Relaxed surfaces of Te3Sb2 (P-3m1)

Miller indices refer to the conventional cell with roughly a = 4.2 Å, c = 10.6 Å. A slab's termination, or an adsorbate's site, needn't be the most stable one. Unless it was free, the lattice is the bulk crystal's, which may come from another functional.

A (0001) slab (2 Sb and 3 Te atoms), relaxed in r2SCAN+rVV10:
5
Lattice="4.2674 0 0 -2.1337 3.6957 0 0 0 21.6602" pbc="T T F"
Te 0 2.464 7.147
Sb 2.134 1.232 8.845
Te 0 0 10.83
Sb 0 2.464 12.815
Te 2.134 1.232 14.514
